Relaxed structures from a DFT study of Ta(NMe2)5 adsorbed on bare rutile SnO2(110)

They can include metastable forms and reference structures, such as a clean host or a free molecule. Learned potentials proposed many of the starting structures, and made any amorphous part.

A slab (C10H30N5O96Sn48Ta), relaxed in r2SCAN+rVV10 with the first 72 atoms held:
190
Lattice="11.7086 0 0 4.0184 10.9974 0 0 0 37" pbc="T T F"
O 7.163 0.916 5
O 9.784 2.749 5
O 12.405 4.582 5
O 3.318 6.415 5
O 5.939 8.248 5
O 8.56 10.081 5
Sn 5.852 0 6.164
Sn 8.473 1.833 6.164
Sn 11.095 3.666 6.164
Sn 13.716 5.498 6.164
Sn 4.628 7.331 6.164
Sn 7.25 9.164 6.164
O 9.682 0.104 6.285
O 4.644 1.728 6.286
O 12.303 1.937 6.285
O 7.265 3.561 6.286
O 3.216 3.77 6.285
O 9.886 5.394 6.286
O 5.837 5.603 6.285
O 12.507 7.226 6.286
O 8.458 7.436 6.285
O 3.42 9.059 6.286
O 11.079 9.269 6.285
O 6.041 10.892 6.286
Sn 11.706 0 6.57
Sn 2.619 1.833 6.57
Sn 5.24 3.666 6.57
Sn 7.861 5.498 6.57
Sn 10.482 7.331 6.57
Sn 13.104 9.164 6.57
O 7.163 0.916 7.616
O 9.784 2.749 7.616
O 12.405 4.582 7.616
O 3.318 6.415 7.616
O 5.939 8.248 7.616
O 8.56 10.08 7.616
O 11.706 0 8.556
O 2.619 1.833 8.556
O 5.24 3.666 8.556
O 7.861 5.499 8.556
O 10.482 7.332 8.556
O 13.103 9.165 8.556
Sn 7.163 0.916 9.634
Sn 9.784 2.749 9.634
Sn 12.405 4.582 9.634
Sn 3.317 6.415 9.634
Sn 5.939 8.248 9.634
Sn 8.56 10.081 9.634
O 9.226 0.756 9.745
O 5.099 1.077 9.744
O 11.848 2.589 9.745
O 7.72 2.91 9.744
O 2.76 4.421 9.745
O 10.341 4.743 9.744
O 5.381 6.254 9.745
O 12.962 6.576 9.744
O 8.002 8.087 9.745
O 3.875 8.409 9.744
O 10.623 9.92 9.745
O 6.496 10.242 9.744
Sn 1.308 0.916 9.898
Sn 3.929 2.749 9.898
Sn 6.551 4.582 9.898
Sn 9.172 6.415 9.898
Sn 11.793 8.248 9.898
Sn 14.414 10.081 9.898
O 11.706 0 11.166
O 2.619 1.833 11.166
O 5.24 3.666 11.166
O 7.861 5.498 11.166
O 10.482 7.331 11.166
O 13.104 9.164 11.166
O 7.143 0.878 11.739
O 9.784 2.746 11.717
O 12.406 4.58 11.721
O 3.315 6.411 11.712
O 5.983 8.256 11.728
O 8.572 10.067 11.758
Sn 4.642 7.335 12.948
Sn 8.462 1.82 12.967
Sn 11.096 3.659 12.982
Sn 2.01 5.494 12.984
O 9.646 0.16 13.149
O 4.678 1.674 13.15
O 7.301 3.497 13.115
O 9.935 5.339 13.146
O 12.543 7.164 13.149
O 3.463 9.003 13.113
Sn 7.281 9.181 13.071
Sn 9.847 10.976 13.076
Sn 2.623 1.829 13.248
O 12.264 1.993 13.151
Sn 5.243 3.656 13.239
O 3.179 3.828 13.152
Sn 7.864 5.483 13.23
O 5.799 5.652 13.158
Sn 10.488 7.323 13.249
O 8.434 7.477 13.2
Sn 13.114 9.161 13.223
O 11.046 9.305 13.201
O 6.082 10.843 13.15
Sn 4.023 10.992 13.23
O 7.166 0.951 14.341
O 9.767 2.768 14.322
O 12.4 4.586 14.333
O 3.314 6.43 14.313
O 5.901 8.246 14.306
O 8.56 10.093 14.466
O 7.902 5.387 15.246
O 13.17 9.132 15.234
O 4.027 10.993 15.249
O 2.615 1.858 15.27
O 5.256 3.63 15.266
O 10.54 7.254 15.321
Sn 7.169 0.908 16.318
Sn 9.777 2.76 16.3
Sn 12.425 4.561 16.311
Sn 3.314 6.421 16.289
Sn 5.939 8.234 16.273
O 7.958 8.047 16.367
O 9.21 0.806 16.548
O 10.649 9.947 16.473
O 6.502 10.163 16.543
O 11.795 2.638 16.581
O 2.738 4.487 16.6
O 5.341 6.294 16.561
Sn 9.153 6.396 16.64
O 12.983 6.52 16.63
O 3.921 8.343 16.626
Sn 11.834 8.277 16.622
Sn 8.577 10.007 16.621
Sn 1.318 0.906 16.678
O 5.168 1.01 16.688
Sn 3.945 2.73 16.711
O 7.772 2.847 16.685
Sn 6.535 4.564 16.68
O 10.397 4.71 16.687
Sn 14.452 10.093 16.667
O 7.815 5.558 17.838
O 13.145 9.155 17.829
O 0.006 0.008 17.88
O 2.575 1.88 17.871
O 5.234 3.683 17.895
O 10.413 7.5 17.964
H 6.43 0.057 18.64
H 7.397 7.707 18.735
H 6.352 9.19 18.732
H 8.211 0.244 18.792
N 8.462 9.579 18.849
H 13.087 7.575 19.103
C 7.276 8.724 19.111
H 3.142 0.241 19.203
C 7.267 0.049 19.331
H 4.831 0.625 19.422
H 8.993 4.481 19.433
H 10.606 5.223 19.456
H 12.994 5.822 19.484
C 8.111 10.839 19.562
C 12.964 6.847 19.901
H 7.123 0.889 20.027
C 9.682 5.098 20.021
H 7.114 5.719 19.972
Ta 10.149 8.116 20.003
N 11.376 9.784 20.016
H 7.128 8.667 20.193
H 13.46 9.836 20.237
N 9.061 6.38 20.325
H 13.831 6.936 20.569
N 11.737 7.059 20.634
H 8.014 10.631 20.628
C 7.72 6.105 20.804
H 9.917 4.554 20.947
C 12.557 9.862 20.864
H 7.237 6.989 21.211
H 12.569 10.806 21.425
H 7.73 5.332 21.586
H 12.591 9.038 21.572
H 10.02 10.78 21.629
H 12.152 5.354 21.788
N 9.503 8.736 21.843
C 11.802 6.387 21.916
H 10.834 6.366 22.406
C 9.682 10.081 22.384
H 12.52 6.889 22.581
H 8.883 6.895 22.685
H 8.745 10.457 22.816
C 8.917 7.951 22.921
H 7.901 8.291 23.164
H 10.421 10.063 23.198
H 9.516 8.079 23.834

A slab (C10H30N5O96Sn48Ta), relaxed in r2SCAN+rVV10 with the first 72 atoms held:
190
Lattice="11.7086 0 0 4.0184 10.9974 0 0 0 37" pbc="T T F"
O 7.163 0.916 5
O 9.784 2.749 5
O 12.405 4.582 5
O 3.318 6.415 5
O 5.939 8.248 5
O 8.56 10.081 5
Sn 5.852 0 6.164
Sn 8.473 1.833 6.164
Sn 11.095 3.666 6.164
Sn 13.716 5.498 6.164
Sn 4.628 7.331 6.164
Sn 7.25 9.164 6.164
O 9.682 0.104 6.285
O 4.644 1.728 6.286
O 12.303 1.937 6.285
O 7.265 3.561 6.286
O 3.216 3.77 6.285
O 9.886 5.394 6.286
O 5.837 5.603 6.285
O 12.507 7.226 6.286
O 8.458 7.436 6.285
O 3.42 9.059 6.286
O 11.079 9.269 6.285
O 6.041 10.892 6.286
Sn 11.706 0 6.57
Sn 2.619 1.833 6.57
Sn 5.24 3.666 6.57
Sn 7.861 5.498 6.57
Sn 10.482 7.331 6.57
Sn 13.104 9.164 6.57
O 7.163 0.916 7.616
O 9.784 2.749 7.616
O 12.405 4.582 7.616
O 3.318 6.415 7.616
O 5.939 8.248 7.616
O 8.56 10.08 7.616
O 11.706 0 8.556
O 2.619 1.833 8.556
O 5.24 3.666 8.556
O 7.861 5.499 8.556
O 10.482 7.332 8.556
O 13.103 9.165 8.556
Sn 7.163 0.916 9.634
Sn 9.784 2.749 9.634
Sn 12.405 4.582 9.634
Sn 3.317 6.415 9.634
Sn 5.939 8.248 9.634
Sn 8.56 10.081 9.634
O 9.226 0.756 9.745
O 5.099 1.077 9.744
O 11.848 2.589 9.745
O 7.72 2.91 9.744
O 2.76 4.421 9.745
O 10.341 4.743 9.744
O 5.381 6.254 9.745
O 12.962 6.576 9.744
O 8.002 8.087 9.745
O 3.875 8.409 9.744
O 10.623 9.92 9.745
O 6.496 10.242 9.744
Sn 1.308 0.916 9.898
Sn 3.929 2.749 9.898
Sn 6.551 4.582 9.898
Sn 9.172 6.415 9.898
Sn 11.793 8.248 9.898
Sn 14.414 10.081 9.898
O 11.706 0 11.166
O 2.619 1.833 11.166
O 5.24 3.666 11.166
O 7.861 5.498 11.166
O 10.482 7.331 11.166
O 13.104 9.164 11.166
O 7.119 0.911 11.739
O 9.78 2.751 11.717
O 12.402 4.585 11.721
O 3.311 6.416 11.712
O 5.96 8.288 11.728
O 8.55 10.098 11.759
Sn 4.635 7.345 12.948
Sn 8.457 1.828 12.967
Sn 11.087 3.67 12.982
Sn 13.711 5.504 12.983
O 9.633 0.161 13.114
O 12.267 2.004 13.145
O 7.303 3.51 13.149
O 3.168 3.827 13.149
O 5.797 5.665 13.112
Sn 7.274 9.19 13.072
O 11.039 9.321 13.149
Sn 9.842 10.984 13.076
Sn 11.691 0.009 13.23
O 4.665 1.686 13.202
Sn 2.612 1.841 13.249
Sn 5.24 3.678 13.222
O 9.923 5.339 13.152
Sn 7.857 5.508 13.231
O 12.547 7.173 13.152
Sn 10.479 7.338 13.248
O 8.424 7.493 13.151
O 3.452 9.009 13.159
Sn 13.095 9.171 13.239
O 6.07 10.858 13.2
O 7.194 0.908 14.341
O 9.794 2.729 14.323
O 12.405 4.578 14.333
O 3.328 6.408 14.312
O 5.923 8.214 14.306
O 8.57 10.079 14.468
O 11.614 0.078 15.245
O 5.232 3.74 15.234
O 7.859 5.512 15.25
O 2.564 1.914 15.32
O 10.503 7.321 15.271
O 13.072 9.193 15.266
Sn 7.155 0.927 16.317
Sn 9.789 2.742 16.301
Sn 12.389 4.611 16.311
Sn 3.32 6.412 16.289
Sn 5.923 8.255 16.274
O 6.44 10.217 16.369
O 5.13 1.095 16.474
O 7.928 8.123 16.547
Sn 1.281 0.907 16.638
Sn 3.968 2.781 16.621
O 7.758 2.878 16.552
O 2.712 4.462 16.624
O 10.366 4.68 16.583
O 5.333 6.323 16.625
O 13.013 6.534 16.602
O 3.895 8.359 16.56
Sn 8.494 10.126 16.625
O 9.183 0.828 16.684
O 11.833 2.654 16.685
Sn 6.572 4.616 16.668
Sn 9.162 6.431 16.68
Sn 11.777 8.272 16.712
O 10.582 10.012 16.691
Sn 14.389 10.075 16.68
O 5.239 3.713 17.828
O 4.053 10.934 17.836
O 7.868 5.505 17.881
O 10.507 7.279 17.873
O 13.115 9.155 17.895
O 2.746 1.716 17.962
H 6.092 0.556 18.644
H 6.969 8.319 18.739
H 5.93 9.805 18.74
H 6.879 2.161 18.815
N 8.051 10.172 18.852
H 3.727 4.204 19.096
C 6.845 9.347 19.116
H 9.175 8.386 19.211
C 6.369 1.338 19.344
H 11.123 1.41 19.423
H 10.106 9.848 19.422
H 12.364 2.679 19.454
H 2.045 4.718 19.46
C 9.12 9.417 19.566
C 2.995 4.341 19.887
H 7.102 0.907 20.042
Ta 3.224 1.265 20.004
C 11.933 1.85 20.015
N 5.209 1.851 20.026
H 3.961 10.22 19.971
H 6.741 9.231 20.199
N 1.221 0.833 20.322
H 5.963 3.793 20.255
N 2.767 3.12 20.625
H 3.368 5.13 20.554
H 8.893 9.401 20.633
C 4.527 10.663 20.802
H 11.495 2.253 20.939
C 5.679 2.933 20.878
H 5.196 9.911 21.212
H 6.57 2.623 21.441
H 5.675 0.236 21.643
H 4.913 3.242 21.585
H 15.51 10.935 21.582
N 3.578 0.452 21.849
H 13.004 4.097 21.76
C 2.147 3.418 21.899
C 4.9 0.158 22.396
H 1.795 2.519 22.394
H 2.857 3.929 22.565
H 1.633 0.509 22.684
H 8.947 10.146 22.826
C 2.636 0.182 22.927
H 5.134 0.857 23.211
H 6.624 10.11 23.179
H 2.958 0.709 23.835

A slab (C10H30N5O96Sn48Ta), relaxed in r2SCAN+rVV10 with the first 72 atoms held:
190
Lattice="11.7086 0 0 4.0184 10.9974 0 0 0 37" pbc="T T F"
O 7.163 0.916 5
O 9.784 2.749 5
O 12.405 4.582 5
O 3.318 6.415 5
O 5.939 8.248 5
O 8.56 10.081 5
Sn 5.852 0 6.164
Sn 8.473 1.833 6.164
Sn 11.095 3.666 6.164
Sn 13.716 5.498 6.164
Sn 4.628 7.331 6.164
Sn 7.25 9.164 6.164
O 9.682 0.104 6.285
O 4.644 1.728 6.286
O 12.303 1.937 6.285
O 7.265 3.561 6.286
O 3.216 3.77 6.285
O 9.886 5.394 6.286
O 5.837 5.603 6.285
O 12.507 7.226 6.286
O 8.458 7.436 6.285
O 3.42 9.059 6.286
O 11.079 9.269 6.285
O 6.041 10.892 6.286
Sn 11.706 0 6.57
Sn 2.619 1.833 6.57
Sn 5.24 3.666 6.57
Sn 7.861 5.498 6.57
Sn 10.482 7.331 6.57
Sn 13.104 9.164 6.57
O 7.163 0.916 7.616
O 9.784 2.749 7.616
O 12.405 4.582 7.616
O 3.318 6.415 7.616
O 5.939 8.248 7.616
O 8.56 10.08 7.616
O 11.706 0 8.556
O 2.619 1.833 8.556
O 5.24 3.666 8.556
O 7.861 5.499 8.556
O 10.482 7.332 8.556
O 13.103 9.165 8.556
Sn 7.163 0.916 9.634
Sn 9.784 2.749 9.634
Sn 12.405 4.582 9.634
Sn 3.317 6.415 9.634
Sn 5.939 8.248 9.634
Sn 8.56 10.081 9.634
O 9.226 0.756 9.745
O 5.099 1.077 9.744
O 11.848 2.589 9.745
O 7.72 2.91 9.744
O 2.76 4.421 9.745
O 10.341 4.743 9.744
O 5.381 6.254 9.745
O 12.962 6.576 9.744
O 8.002 8.087 9.745
O 3.875 8.409 9.744
O 10.623 9.92 9.745
O 6.496 10.242 9.744
Sn 1.308 0.916 9.898
Sn 3.929 2.749 9.898
Sn 6.551 4.582 9.898
Sn 9.172 6.415 9.898
Sn 11.793 8.248 9.898
Sn 14.414 10.081 9.898
O 11.706 0 11.166
O 2.619 1.833 11.166
O 5.24 3.666 11.166
O 7.861 5.498 11.166
O 10.482 7.331 11.166
O 13.104 9.164 11.166
O 7.168 0.923 11.716
O 9.791 2.757 11.729
O 12.397 4.579 11.731
O 3.308 6.411 11.717
O 5.938 8.251 11.716
O 8.557 10.083 11.716
Sn 5.853 0.002 12.974
Sn 8.48 1.838 12.992
Sn 11.095 3.668 13.026
Sn 13.707 5.495 12.998
Sn 4.625 7.331 12.973
Sn 7.248 9.166 12.983
O 9.643 0.159 13.143
O 4.683 1.673 13.14
O 7.303 3.508 13.147
O 3.177 3.826 13.143
O 5.796 5.661 13.133
O 8.417 7.495 13.139
O 3.458 9.004 13.141
O 11.039 9.327 13.136
O 6.08 10.836 13.143
Sn 11.705 0 13.246
Sn 2.619 1.834 13.242
O 12.265 1.991 13.153
Sn 5.24 3.668 13.241
O 9.922 5.343 13.159
Sn 7.859 5.501 13.248
O 12.543 7.174 13.15
Sn 10.481 7.335 13.252
Sn 13.102 9.165 13.251
O 7.157 0.906 14.316
O 3.327 6.423 14.316
O 5.938 8.248 14.325
O 8.56 10.081 14.324
O 9.779 2.736 14.35
O 12.415 4.588 14.361
O 2.632 1.823 15.261
O 5.237 3.676 15.26
O 7.837 5.524 15.267
O 10.469 7.366 15.274
O 13.101 9.169 15.274
O 4.021 10.979 15.267
Sn 7.152 0.909 16.295
Sn 3.327 6.426 16.293
Sn 5.944 8.249 16.305
Sn 8.556 10.082 16.304
Sn 9.777 2.742 16.353
Sn 12.404 4.598 16.372
O 10.358 4.699 16.526
O 9.163 0.786 16.586
O 5.129 1.021 16.593
O 11.817 2.638 16.566
O 7.724 2.847 16.557
O 2.75 4.492 16.581
O 5.346 6.316 16.608
O 13.027 6.554 16.576
O 7.966 8.148 16.62
O 3.923 8.364 16.618
O 10.574 9.971 16.631
O 6.531 10.189 16.613
Sn 1.303 0.927 16.683
Sn 3.937 2.761 16.684
Sn 6.548 4.581 16.704
Sn 9.174 6.413 16.698
Sn 11.798 8.249 16.724
Sn 14.41 10.085 16.711
O 11.699 0.033 17.885
O 2.634 1.827 17.866
O 5.239 3.661 17.889
O 7.852 5.509 17.881
O 10.507 7.286 17.895
O 13.109 9.171 17.905
H 9.623 2.603 18.495
H 12.38 4.653 18.55
H 1.826 3.375 19.086
H 10.474 4.044 19.121
H 8.711 3.902 19.27
C 9.661 3.367 19.353
C 13.045 4.286 19.428
H 2.057 5.112 19.514
H 2.728 0.417 19.67
H 10.062 0.13 19.805
H 8.175 1.405 20.2
H 11.042 5.815 20.245
H 3.512 2.533 20.255
H 14.989 9.735 20.355
H 5.325 10.69 20.431
C 2.189 0.299 20.617
N 9.841 2.671 20.571
N 12.26 4.104 20.579
C 14.35 10.561 20.693
C 8.582 2.063 20.983
C 11.67 5.358 21.026
N 1.822 1.607 21.145
H 13.443 10.113 21.122
C 3.024 2.43 21.234
H 7.833 2.842 21.171
H 12.455 6.088 21.264
H 6.867 10.775 21.325
Ta 11.675 2.295 21.474
H 2.799 3.425 21.616
N 11.016 0.399 21.66
H 8.717 1.464 21.882
H 3.745 1.951 21.911
H 11.054 5.203 21.912
H 4.451 9.802 22.482
C 15.471 10.6 22.794
N 11.623 2.89 23.343
H 9.533 3.128 23.317
H 14.612 10.117 23.281
H 0.258 0.218 23.535
H 1.976 2.745 23.714
C 10.371 3.192 24.012
C 12.764 3.017 24.228
H 10.387 4.209 24.426
H 12.862 4.048 24.594
H 10.188 2.494 24.84
H 0.945 2.362 25.104

A slab (C10H30N5O96Sn48Ta), relaxed in r2SCAN+rVV10 with the first 72 atoms held:
190
Lattice="11.7086 0 0 4.0184 10.9974 0 0 0 37" pbc="T T F"
O 7.163 0.916 5
O 9.784 2.749 5
O 12.405 4.582 5
O 3.318 6.415 5
O 5.939 8.248 5
O 8.56 10.081 5
Sn 5.852 0 6.164
Sn 8.473 1.833 6.164
Sn 11.095 3.666 6.164
Sn 13.716 5.498 6.164
Sn 4.628 7.331 6.164
Sn 7.25 9.164 6.164
O 9.682 0.104 6.285
O 4.644 1.728 6.286
O 12.303 1.937 6.285
O 7.265 3.561 6.286
O 3.216 3.77 6.285
O 9.886 5.394 6.286
O 5.837 5.603 6.285
O 12.507 7.226 6.286
O 8.458 7.436 6.285
O 3.42 9.059 6.286
O 11.079 9.269 6.285
O 6.041 10.892 6.286
Sn 11.706 0 6.57
Sn 2.619 1.833 6.57
Sn 5.24 3.666 6.57
Sn 7.861 5.498 6.57
Sn 10.482 7.331 6.57
Sn 13.104 9.164 6.57
O 7.163 0.916 7.616
O 9.784 2.749 7.616
O 12.405 4.582 7.616
O 3.318 6.415 7.616
O 5.939 8.248 7.616
O 8.56 10.08 7.616
O 11.706 0 8.556
O 2.619 1.833 8.556
O 5.24 3.666 8.556
O 7.861 5.499 8.556
O 10.482 7.332 8.556
O 13.103 9.165 8.556
Sn 7.163 0.916 9.634
Sn 9.784 2.749 9.634
Sn 12.405 4.582 9.634
Sn 3.317 6.415 9.634
Sn 5.939 8.248 9.634
Sn 8.56 10.081 9.634
O 9.226 0.756 9.745
O 5.099 1.077 9.744
O 11.848 2.589 9.745
O 7.72 2.91 9.744
O 2.76 4.421 9.745
O 10.341 4.743 9.744
O 5.381 6.254 9.745
O 12.962 6.576 9.744
O 8.002 8.087 9.745
O 3.875 8.409 9.744
O 10.623 9.92 9.745
O 6.496 10.242 9.744
Sn 1.308 0.916 9.898
Sn 3.929 2.749 9.898
Sn 6.551 4.582 9.898
Sn 9.172 6.415 9.898
Sn 11.793 8.248 9.898
Sn 14.414 10.081 9.898
O 11.706 0 11.166
O 2.619 1.833 11.166
O 5.24 3.666 11.166
O 7.861 5.498 11.166
O 10.482 7.331 11.166
O 13.104 9.164 11.166
O 7.141 0.88 11.738
O 9.782 2.75 11.718
O 12.403 4.583 11.723
O 3.312 6.414 11.714
O 5.98 8.257 11.729
O 8.57 10.068 11.759
Sn 4.638 7.338 12.948
Sn 8.46 1.825 12.965
Sn 11.093 3.663 12.983
Sn 13.715 5.498 12.984
O 7.298 3.501 13.12
O 3.46 9.007 13.119
Sn 7.277 9.184 13.069
Sn 9.844 10.98 13.071
O 9.643 0.164 13.151
O 4.675 1.677 13.154
Sn 2.62 1.833 13.247
O 12.261 1.996 13.153
Sn 5.239 3.66 13.239
O 3.175 3.831 13.154
O 9.932 5.342 13.154
Sn 7.86 5.487 13.23
O 5.796 5.656 13.16
O 12.54 7.168 13.157
Sn 10.484 7.327 13.249
O 8.431 7.481 13.204
Sn 13.111 9.165 13.223
O 11.043 9.309 13.205
O 6.079 10.846 13.155
Sn 4.02 10.996 13.231
O 7.162 0.953 14.337
O 9.763 2.772 14.324
O 12.395 4.591 14.336
O 3.309 6.435 14.316
O 5.899 8.25 14.307
O 8.558 10.096 14.466
O 7.894 5.396 15.249
O 13.164 9.14 15.24
O 0.001 0.001 15.253
O 2.61 1.864 15.272
O 5.25 3.635 15.268
O 10.532 7.263 15.329
Sn 7.159 0.92 16.31
Sn 9.769 2.766 16.302
Sn 12.418 4.567 16.313
Sn 3.307 6.429 16.292
Sn 5.93 8.243 16.272
O 7.952 8.056 16.382
O 10.643 9.956 16.485
O 6.497 10.172 16.548
O 9.198 0.811 16.558
O 11.787 2.644 16.585
O 2.731 4.495 16.604
O 5.336 6.303 16.567
Sn 9.143 6.401 16.638
O 12.973 6.527 16.643
Sn 11.829 8.285 16.622
O 3.914 8.352 16.632
Sn 8.57 10.019 16.61
Sn 1.309 0.915 16.678
O 5.16 1.018 16.691
Sn 3.936 2.74 16.712
O 7.763 2.855 16.687
Sn 6.527 4.572 16.683
O 10.389 4.719 16.697
Sn 14.444 10.099 16.673
O 7.81 5.563 17.844
O 13.134 9.159 17.84
O 11.708 0.014 17.885
O 2.564 1.891 17.873
O 5.226 3.689 17.899
O 10.399 7.519 17.98
H 6.461 0.087 18.627
H 7.368 7.747 18.742
H 6.348 9.245 18.739
H 8.239 0.252 18.814
N 8.461 9.603 18.857
H 13.051 7.565 19.114
C 7.262 8.764 19.121
H 3.176 0.3 19.169
C 7.285 0.073 19.332
H 4.866 0.637 19.44
H 10.572 5.264 19.436
H 8.975 4.489 19.477
H 12.93 5.824 19.53
C 8.122 10.873 19.558
C 12.917 6.855 19.927
H 7.134 0.913 20.028
C 9.666 5.134 20.028
H 7.098 5.717 19.966
Ta 10.107 8.168 19.982
N 11.364 9.807 20.025
H 7.113 8.71 20.203
N 9.027 6.411 20.314
H 13.443 9.803 20.278
H 13.783 6.943 20.596
H 7.985 10.67 20.621
N 11.692 7.101 20.654
C 7.689 6.126 20.796
C 12.533 9.872 20.891
H 9.938 4.625 20.964
H 7.19 7.009 21.182
H 12.563 10.83 21.426
H 7.707 5.367 21.591
H 12.532 9.066 21.619
H 10.004 10.829 21.617
N 9.455 8.791 21.825
H 12.07 5.427 21.86
C 11.749 6.472 21.956
C 9.661 10.132 22.372
H 10.786 6.497 22.455
H 12.489 6.974 22.596
H 8.795 6.965 22.673
H 8.732 10.52 22.81
C 8.833 8.024 22.895
H 7.813 8.377 23.105
H 10.404 10.098 23.181
H 9.406 8.157 23.823
